Relaxed point defects in Al5SeS2As3 (Pmc21)

Each is one defect in a periodic cell, named by the atoms that it adds and removes. Nearby atoms may have rearranged, and its site needn't be the most stable one. Unless it was free, the lattice is the bulk crystal's, which may come from another functional.

Ge in place of one As atom (Al40As23GeS16Se8, charge +1), relaxed in r2SCAN+rVV10:
88
Lattice="11.7041 -6.7943 0 -11.7041 -6.7943 0 0 -6.7943 -12.766" pbc="T T T"
Al 1.897 -16.032 -12.631
Al -1.855 -15.936 -12.631
Al 1.843 -9.15 -12.643
Al -1.822 -9.134 -12.648
Ge -7.767 -12.486 -10.466
S 2.494 -16.408 -10.369
As 7.839 -12.459 -10.383
As -5.723 -9.007 -10.359
S -2.071 -15.901 -10.319
As 3.748 -12.476 -10.331
As -3.78 -12.41 -10.349
Se -0.029 -12.433 -10.252
S 1.858 -9.164 -10.318
S -1.864 -9.091 -10.324
As 5.745 -8.971 -10.342
Se 0.036 -18.89 -10.159
Al 3.938 -14.783 -9.564
Al -3.889 -14.717 -9.591
Al -5.816 -11.299 -9.574
Al 5.793 -11.335 -9.612
Al -3.71 -7.967 -9.576
Al 9.688 -11.243 -9.482
Al 3.617 -7.954 -9.519
Al 1.808 -11.286 -9.433
Al -1.835 -11.229 -9.441
Al 1.012 -17.264 -8.828
Se 0.142 -15.302 -7.494
As -3.746 -14.715 -7.156
S 9.69 -11.369 -7.158
As 5.854 -11.339 -7.18
As 3.838 -14.733 -7.127
As -5.808 -11.337 -7.146
S -1.915 -11.275 -7.119
S 1.942 -11.307 -7.113
As -3.747 -7.975 -7.141
Se 0.031 -8.03 -7.101
As 3.796 -7.995 -7.102
S -9.683 -11.339 -6.964
Al -3.762 -12.393 -6.374
Al 3.815 -12.399 -6.39
Al -5.806 -9.029 -6.381
Al 5.89 -9.028 -6.408
Al -3.858 -5.679 -6.379
Al 3.907 -5.69 -6.365
Al 9.82 -9.261 -6.338
Al 1.846 -9.171 -6.22
Al -1.803 -9.145 -6.226
Al -9.683 -9.227 -6.148
Se -0.01 -12.351 -3.989
As 3.811 -12.444 -3.959
As -5.833 -9.052 -3.955
S 9.809 -9.102 -4.036
As 5.88 -9.04 -3.983
As -3.77 -5.658 -3.954
As -3.77 -12.442 -3.941
S -9.774 -9.068 -3.891
S -1.917 -9.096 -3.908
S 1.949 -9.102 -3.913
As 3.811 -5.661 -3.927
Se 0.013 -5.565 -3.92
Al -5.837 -11.37 -3.19
Al 5.88 -11.356 -3.232
Al -7.873 -7.967 -3.193
Al -3.786 -7.976 -3.186
Al 3.824 -7.988 -3.182
Al 7.944 -7.979 -3.237
Al 1.845 -11.255 -3.121
Al -1.832 -11.24 -3.066
Al 1.856 -4.456 -3.059
Al -1.827 -4.438 -3.088
S 1.88 -11.327 -0.816
As -7.92 -7.945 -0.769
As -3.78 -7.925 -0.752
As 7.953 -7.937 -0.797
As -5.846 -4.518 -0.812
S -1.949 -4.466 -0.768
As 5.846 -4.529 -0.76
S -1.928 -11.273 -0.744
As 3.802 -7.957 -0.743
S 1.944 -4.492 -0.745
Se 0.016 -1.212 -0.735
Se 0.059 -8 -0.508
Al -7.932 -5.586 -0.13
Al 7.905 -5.615 -0.053
Al -5.855 -8.994 -0.013
Al 5.891 -9.004 -0.029
Al -3.808 -5.594 -0.025
Al 3.795 -5.628 -0.007

Ge in place of one As atom (Al40As23GeS16Se8, charge +3), relaxed in r2SCAN+rVV10:
88
Lattice="11.7041 -6.7943 0 -11.7041 -6.7943 0 0 -6.7943 -12.766" pbc="T T T"
Al 1.852 -16.001 -12.744
Al -3.843 -12.411 -12.744
Al 1.793 -9.218 -12.661
Al -1.867 -15.94 -12.621
Al -1.846 -9.133 -12.625
Ge -7.735 -11.688 -10.833
S 2.6 -16.45 -10.456
As 7.904 -12.451 -10.39
As 5.884 -9.048 -10.394
S -2.035 -15.884 -10.301
As 3.752 -12.462 -10.334
As -3.741 -12.419 -10.317
Se -0.023 -12.412 -10.285
S -1.829 -9.082 -10.306
S 1.869 -9.144 -10.307
As -5.64 -8.905 -10.335
Se 0.059 -18.872 -10.191
Al 5.847 -11.409 -9.602
Al -3.828 -14.713 -9.535
Al 4.008 -14.744 -9.535
Al -5.663 -11.196 -9.536
Al 9.719 -11.223 -9.455
Al -3.618 -7.909 -9.516
Al 1.793 -11.312 -9.409
Al -1.806 -11.21 -9.42
Al 3.803 -8.495 -9.435
Al 1.026 -17.285 -8.833
Se 0.151 -15.305 -7.536
As 5.849 -11.344 -7.171
As -3.743 -14.722 -7.115
As 3.826 -14.733 -7.111
S 9.698 -11.372 -7.129
As -5.816 -11.33 -7.146
S -1.913 -11.262 -7.113
S 1.945 -11.288 -7.103
Se 0.013 -8.012 -7.141
As 3.821 -7.968 -7.118
As -3.744 -7.946 -7.089
S -9.712 -11.342 -6.962
Al -7.814 -12.443 -6.385
Al -3.753 -12.389 -6.372
Al 3.812 -12.397 -6.374
Al 5.907 -9.053 -6.363
Al -5.808 -9.013 -6.372
Al 9.839 -9.264 -6.319
Al 1.82 -9.137 -6.255
Al -3.868 -5.65 -6.319
Al -1.797 -9.132 -6.208
Al -9.706 -9.224 -6.148
Se -0.084 -12.38 -4.071
S 1.922 -9.084 -3.953
S 9.803 -9.105 -4.016
As 3.772 -5.667 -3.957
As 3.744 -12.468 -3.93
As -3.81 -12.446 -3.947
S -9.827 -9.083 -3.892
As -5.858 -9.064 -3.947
S -1.928 -9.086 -3.894
As 5.857 -9.075 -3.927
As -3.849 -5.64 -3.871
Se -0.048 -5.606 -3.911
Al -5.875 -11.388 -3.204
Al 1.744 -11.248 -3.227
Al -7.919 -8.008 -3.204
Al -3.806 -7.981 -3.179
Al 3.801 -7.984 -3.205
Al 7.938 -7.98 -3.236
Al 5.773 -11.38 -3.132
Al -1.866 -11.243 -3.09
Al 1.8 -4.485 -3.083
Al -1.862 -4.441 -3.07
S 1.668 -11.293 -0.918
S -1.939 -11.263 -0.763
As -7.958 -8.021 -0.757
As 3.785 -7.955 -0.766
As 7.952 -7.931 -0.797
As 5.82 -4.558 -0.774
S -2.027 -4.457 -0.751
S 1.895 -4.542 -0.756
As -3.795 -7.926 -0.744
Se 0.001 -1.216 -0.71
As -6.002 -4.529 -0.575
Se 0.016 -7.934 -0.475
Al -8.239 -5.685 -0.327
Al -5.845 -9.027 -0.063
Al 7.904 -5.606 -0.062
Al 5.884 -8.931 -0.005
Al 3.764 -5.633 -0.015

Ge in place of one As atom (Al40As23GeS16Se8, charge +2, atomic moments summing to 0.5 μB), loosely relaxed in r2SCAN+rVV10:
88
Lattice="11.7041 -6.7943 0 -11.7041 -6.7943 0 0 -6.7943 -12.766" pbc="T T T"
Al 1.916 -16.102 -12.657
Al 1.827 -9.178 -12.661
Al -1.841 -15.967 -12.614
Al -1.821 -9.142 -12.644
Ge -7.804 -12.115 -10.524
S 2.592 -16.621 -10.366
As 7.828 -12.447 -10.389
As -5.678 -8.997 -10.36
As 5.773 -8.967 -10.367
S -2.067 -15.915 -10.302
As 3.729 -12.519 -10.332
As -3.743 -12.422 -10.341
Se -0.014 -12.364 -10.293
S -1.855 -9.068 -10.321
S 1.895 -9.114 -10.336
Se 0.007 -18.935 -10.153
Al -3.868 -14.722 -9.575
Al 5.77 -11.35 -9.619
Al -3.684 -7.933 -9.556
Al 3.686 -7.939 -9.582
Al 3.976 -14.831 -9.549
Al -5.706 -11.268 -9.518
Al 9.673 -11.252 -9.464
Al 1.825 -11.256 -9.437
Al -1.817 -11.199 -9.431
Al 0.992 -17.345 -8.795
Se 0.15 -15.329 -7.53
As 5.847 -11.334 -7.189
As 3.807 -7.942 -7.155
As -3.742 -14.711 -7.145
As 3.831 -14.743 -7.122
S 9.69 -11.375 -7.142
As -5.801 -11.334 -7.114
S -1.905 -11.264 -7.118
S 1.945 -11.278 -7.126
As -3.747 -7.961 -7.123
Se 0.016 -8.011 -7.126
S -9.705 -11.358 -6.92
Al -3.744 -12.39 -6.363
Al 3.808 -12.396 -6.409
Al -5.802 -9.019 -6.37
Al 5.891 -9.025 -6.423
Al -3.868 -5.666 -6.361
Al 9.824 -9.264 -6.337
Al 1.843 -9.133 -6.263
Al 3.907 -5.668 -6.336
Al -1.798 -9.136 -6.218
Al -9.696 -9.232 -6.142
As 3.791 -12.466 -3.976
Se -0.03 -12.377 -4.031
As 5.868 -9.058 -3.983
S 9.808 -9.108 -4.034
As -3.775 -12.449 -3.937
S -9.791 -9.079 -3.885
As -5.831 -9.065 -3.947
S -1.911 -9.1 -3.901
S 1.95 -9.102 -3.949
As -3.79 -5.658 -3.929
As 3.805 -5.672 -3.909
Se -0.002 -5.599 -3.904
Al -5.841 -11.383 -3.184
Al 5.843 -11.38 -3.224
Al 1.819 -11.265 -3.187
Al -7.882 -7.988 -3.208
Al -3.781 -7.984 -3.183
Al 3.817 -8.002 -3.182
Al 7.941 -7.987 -3.244
Al -1.829 -11.252 -3.076
Al 1.838 -4.473 -3.059
Al -1.83 -4.444 -3.087
S 1.83 -11.369 -0.871
S -1.915 -11.292 -0.75
As -7.916 -8 -0.777
As 7.959 -7.95 -0.803
As 5.842 -4.555 -0.756
As -5.873 -4.545 -0.758
S -1.96 -4.473 -0.766
As 3.802 -7.991 -0.738
As -3.753 -7.942 -0.749
S 1.933 -4.521 -0.742
Se 0.013 -1.226 -0.75
Se 0.091 -8.008 -0.405
Al -8.005 -5.658 -0.217
Al 7.912 -5.627 -0.06
Al -5.826 -9.017 -0.035
Al 5.901 -9.004 -0.029
Al 3.786 -5.653 -0.007
Al -3.798 -5.618 -0.014

Ge in place of one As atom (Al80As47GeS32Se16, charge -1), relaxed in r2SCAN+rVV10:
176
Lattice="-11.7041 0 12.766 11.7041 0 12.766 -11.7041 13.5887 0" pbc="T T T"
As -5.853 4.522 2.421
As -7.916 7.92 2.437
S -9.753 11.237 2.45
Se -0.029 1.272 2.464
S -1.962 4.485 2.452
Al -3.81 5.608 3.19
Al -5.849 9.005 3.179
Al -7.915 12.443 3.177
Al -1.859 2.355 3.324
Al -9.859 9.129 3.321
As -5.855 2.264 5.612
S -1.961 2.32 5.644
As -7.92 5.658 5.624
As -3.789 5.661 5.631
S -9.755 9.099 5.644
As -5.854 9.061 5.617
As -7.923 12.442 5.637
As -15.489 12.455 5.626
S 1.918 2.319 5.668
Se -0.005 5.568 5.681
Se -11.703 12.338 5.659
Al 3.793 1.191 6.346
Al -3.808 1.185 6.38
Al -5.855 4.583 6.37
Al -7.898 7.978 6.378
Al -3.813 7.98 6.383
Al -5.861 11.382 6.375
Al -1.85 4.448 6.519
Al 1.844 4.438 6.52
Al -13.551 11.241 6.518
Al -9.847 11.235 6.518
As -7.922 1.133 8.817
As -3.784 1.132 8.817
As 3.783 1.135 8.803
S -9.748 4.486 8.824
As -5.855 4.53 8.801
S -1.962 4.479 8.838
S 1.952 4.484 8.842
As -7.921 7.926 8.819
As -3.785 7.927 8.824
As -17.556 11.323 8.799
S -13.662 11.277 8.837
S -9.753 11.271 8.841
As -5.851 11.32 8.812
S -1.957 11.275 8.832
Se -0.003 1.241 8.857
Se -11.709 8.038 8.853
Se -0.001 8.039 8.851
Al -5.851 2.211 9.562
Al 5.846 2.207 9.556
Al -7.897 5.608 9.58
Al -3.813 5.608 9.579
Al 3.807 5.61 9.575
Al -5.854 9.003 9.566
Al -15.517 12.405 9.58
Al -7.898 12.408 9.564
Al -3.808 12.405 9.576
Al -1.852 2.348 9.712
Al 1.853 2.347 9.7
Al -9.861 2.355 9.7
Al -13.557 9.146 9.71
Al -9.856 9.141 9.709
Al -1.849 9.146 9.708
S -9.751 2.329 11.994
As -5.862 2.258 11.978
S -1.959 2.311 12.028
S 1.956 2.312 12.022
As 5.852 2.263 11.993
Se -11.707 5.549 12.04
Se -0.002 5.547 12.041
As -15.491 5.66 12.016
As -7.921 5.652 12.017
As -3.792 5.657 12.017
As 3.784 5.662 12.014
As -17.558 9.065 11.998
S -13.663 9.109 12.027
S -9.749 9.102 12.026
As -5.854 9.056 12
S -1.957 9.108 12.025
S 1.951 9.105 12.024
Se -11.708 12.336 12.04
Se 0.004 12.331 12.031
As -19.626 12.462 11.994
As -15.498 12.456 12.017
As -7.92 12.451 12.008
As -3.783 12.453 12.016
Al -7.913 1.19 12.816
Al -3.824 1.191 12.774
Al 3.808 1.182 12.758
Al 7.897 1.185 12.763
Al -5.856 4.563 12.767
Al 5.85 4.58 12.753
Al -15.518 7.979 12.766
Al -7.897 7.967 12.768
Al -3.807 7.975 12.767
Al 3.806 7.982 12.764
Al -17.574 11.386 12.77
Al -5.853 11.375 12.753
Al -13.55 4.445 12.901
Al -9.862 4.433 12.914
Al -1.853 4.441 12.9
Al 1.848 4.442 12.895
Al -13.564 11.242 12.903
Al -9.856 11.234 12.895
Al -1.842 11.24 12.9
Al 1.863 11.242 12.906
Ge -7.931 1.139 15.217
As -3.775 1.144 15.211
As 3.784 1.131 15.198
As 7.908 1.134 15.202
Se 0.009 1.245 15.229
S -9.799 4.517 15.227
As -5.841 4.529 15.198
S -1.952 4.481 15.217
S 1.957 4.477 15.213
As -15.49 7.921 15.205
As -7.917 7.919 15.207
As -3.781 7.936 15.206
Se -11.708 8.04 15.228
Se -0.009 8.01 15.25
As -17.568 11.307 15.201
S -13.665 11.276 15.22
S -9.747 11.271 15.212
As -5.85 11.321 15.187
S -1.947 11.277 15.217
Al -5.887 2.183 15.936
Al 5.847 2.205 15.944
Al -7.909 5.584 15.94
Al 3.81 5.607 15.95
Al -5.854 9.001 15.944
Al -15.53 12.41 15.945
Al -3.812 5.612 15.952
Al -7.895 12.401 15.951
Al -3.804 12.404 15.951
Al -9.831 2.336 16.082
Al -1.847 2.343 16.086
Al 1.852 2.347 16.085
Al -13.557 9.146 16.086
Al -9.854 9.137 16.083
Al -1.846 9.146 16.091
As -5.846 2.274 18.387
S -1.953 2.31 18.408
S 1.957 2.313 18.402
Se -0.001 5.55 18.422
As -7.923 5.654 18.389
As -3.785 5.661 18.397
S -13.664 9.109 18.406
S -9.748 9.102 18.402
As -5.854 9.058 18.379
S -1.959 9.111 18.411
Se -11.708 12.334 18.416
As -15.497 12.458 18.392
As -7.92 12.452 18.39
Al -3.816 1.19 19.149
Al 3.807 1.182 19.15
Al -5.854 4.578 19.139
Al -7.897 7.967 19.144
Al -3.809 7.976 19.148
Al -5.851 11.376 19.135
Al -1.85 4.44 19.277
Al 1.849 4.444 19.277
Al -13.565 11.242 19.277
Al -9.857 11.232 19.274
As -3.784 1.133 21.591
Se -0.005 1.252 21.596
As -5.854 4.531 21.576
S -1.96 4.481 21.596
As -7.92 7.929 21.587
As -3.787 7.928 21.589
S -9.752 11.271 21.588
Al -3.811 5.609 22.343
Al -5.854 9.008 22.331
Al -7.9 12.399 22.338
Al -1.849 2.349 22.472
Al -9.857 9.146 22.475
S -1.956 2.315 24.789

Ge in place of one As atom (Al80As47GeS32Se16, atomic moments summing to 0.5 μB), relaxed in r2SCAN+rVV10:
176
Lattice="-11.7041 0 12.766 11.7041 0 12.766 -11.7041 13.5887 0" pbc="T T T"
As -5.851 4.526 2.431
As -7.922 7.916 2.445
Se 0.013 1.277 2.471
S -1.953 4.487 2.451
S -9.781 11.233 2.467
Al -3.805 5.608 3.194
Al -5.851 8.989 3.186
Al -7.929 12.368 3.206
Al -1.847 2.36 3.324
Al -9.87 9.11 3.333
As -5.853 2.267 5.623
S -1.952 2.322 5.641
As -7.926 5.654 5.635
As -3.788 5.666 5.633
As -5.861 9.056 5.621
As -15.489 12.455 5.634
S 1.883 2.329 5.724
Se -0.009 5.579 5.67
S -9.765 9.088 5.653
Se -11.707 12.336 5.66
As -7.936 12.433 5.656
Al -3.801 1.186 6.381
Al 3.753 1.175 6.377
Al -5.854 4.588 6.374
Al -7.904 7.972 6.388
Al -3.812 7.985 6.385
Al -5.864 11.372 6.383
Al -1.85 4.453 6.517
Al -13.554 11.236 6.522
Al -9.867 11.22 6.532
Al 1.828 4.466 6.551
As -7.915 1.14 8.833
As -3.772 1.132 8.819
As 3.783 1.133 8.822
S -9.748 4.478 8.844
As -5.85 4.54 8.807
S -1.95 4.484 8.835
As -7.922 7.929 8.829
As -3.783 7.938 8.825
As -17.557 11.325 8.817
S -13.658 11.27 8.84
As -5.856 11.321 8.816
S -1.957 11.285 8.836
Se 0.006 1.234 8.857
S 1.943 4.495 8.864
Se -11.705 8.03 8.857
Se 0.002 8.052 8.851
S -9.764 11.27 8.851
Al -5.837 2.219 9.546
Al 5.846 2.207 9.568
Al -7.899 5.612 9.583
Al -3.801 5.618 9.571
Al 3.808 5.612 9.58
Al -5.854 9.004 9.57
Al -15.508 12.403 9.579
Al -7.906 12.402 9.575
Al -3.813 12.41 9.571
Al -9.845 2.355 9.739
Al -1.837 2.352 9.705
Al 1.849 2.351 9.713
Al -13.554 9.138 9.711
Al -9.86 9.14 9.719
Al -1.847 9.154 9.709
As -5.788 2.296 11.974
S -1.915 2.319 12.025
S 1.953 2.315 12.032
As 5.85 2.267 12.001
Se -11.693 5.525 12.028
Se 0.012 5.569 12.05
As -15.487 5.658 12.012
As -7.922 5.666 12.023
As -3.767 5.679 12.01
As 3.793 5.663 12.02
As -17.553 9.06 12.003
S -13.655 9.105 12.029
S -9.753 9.106 12.036
As -5.851 9.063 12.003
S -1.946 9.121 12.027
S 1.959 9.12 12.033
Se -11.705 12.342 12.047
Se 0.007 12.352 12.049
As -19.612 12.473 12.043
As -15.486 12.453 12.019
As -7.921 12.455 12.017
As -3.785 12.461 12.011
S -9.693 2.311 12.055
Al -5.838 4.612 12.74
Al -7.793 1.217 12.79
Al -3.768 1.189 12.752
Al 3.805 1.184 12.769
Al 7.894 1.186 12.768
Al 5.856 4.584 12.763
Al -15.51 7.977 12.767
Al -7.896 7.983 12.774
Al -3.799 7.994 12.766
Al 3.808 7.983 12.772
Al -17.554 11.375 12.774
Al -5.851 11.382 12.757
Al -13.547 4.442 12.899
Al -9.85 4.436 12.929
Al 1.854 4.447 12.902
Al -1.836 4.454 12.894
Al -13.552 11.235 12.905
Al -9.856 11.238 12.905
Al 1.852 11.247 12.921
Al -1.844 11.25 12.901
As -3.781 1.129 15.192
As 3.783 1.135 15.21
As 7.921 1.135 15.208
Se -0.003 1.239 15.243
S -9.797 4.535 15.246
S -1.956 4.483 15.214
S 1.949 4.477 15.222
As -5.86 4.586 15.173
As -15.487 7.92 15.207
As -7.924 7.946 15.215
As -3.787 7.946 15.206
Se -11.706 8.048 15.231
Se -0.017 8.002 15.246
As -17.57 11.296 15.204
S -13.669 11.279 15.223
S -9.754 11.286 15.223
As -5.85 11.333 15.192
S -1.947 11.279 15.221
Ge -8.003 1.106 15.279
Al -5.828 2.273 15.873
Al 5.852 2.21 15.955
Al -7.927 5.628 15.962
Al -3.797 5.629 15.956
Al 3.805 5.601 15.961
Al -5.856 9.017 15.952
Al -15.535 12.394 15.958
Al -7.897 12.407 15.963
Al -3.802 12.405 15.96
Al 1.847 2.35 16.099
Al -1.848 2.356 16.091
Al -13.557 9.147 16.092
Al -1.845 9.147 16.094
Al -9.863 9.156 16.097
Al -9.87 2.405 16.173
As -5.905 2.253 18.333
S -1.979 2.31 18.405
S 1.949 2.308 18.417
Se -0.007 5.536 18.428
As -7.936 5.667 18.404
As -3.796 5.657 18.395
S -13.663 9.114 18.409
S -9.756 9.116 18.416
As -5.858 9.066 18.387
S -1.958 9.106 18.412
As -15.501 12.45 18.398
Se -11.708 12.351 18.436
As -7.922 12.457 18.404
Al -3.842 1.18 19.125
Al -5.872 4.58 19.119
Al -3.814 7.98 19.15
Al -5.854 11.383 19.147
Al 3.806 1.185 19.158
Al -7.903 7.985 19.155
Al -1.86 4.439 19.283
Al 1.845 4.438 19.293
Al -13.559 11.244 19.285
Al -9.859 11.245 19.294
As -3.794 1.14 21.572
Se 0.011 1.248 21.638
As -5.858 4.518 21.559
S -1.958 4.48 21.599
As -7.921 7.932 21.595
As -3.789 7.925 21.589
S -9.747 11.284 21.612
Al -3.814 5.604 22.337
Al -5.853 9.006 22.336
Al -7.893 12.413 22.36
Al -1.851 2.35 22.47
Al -9.855 9.152 22.483
S -1.959 2.312 24.788
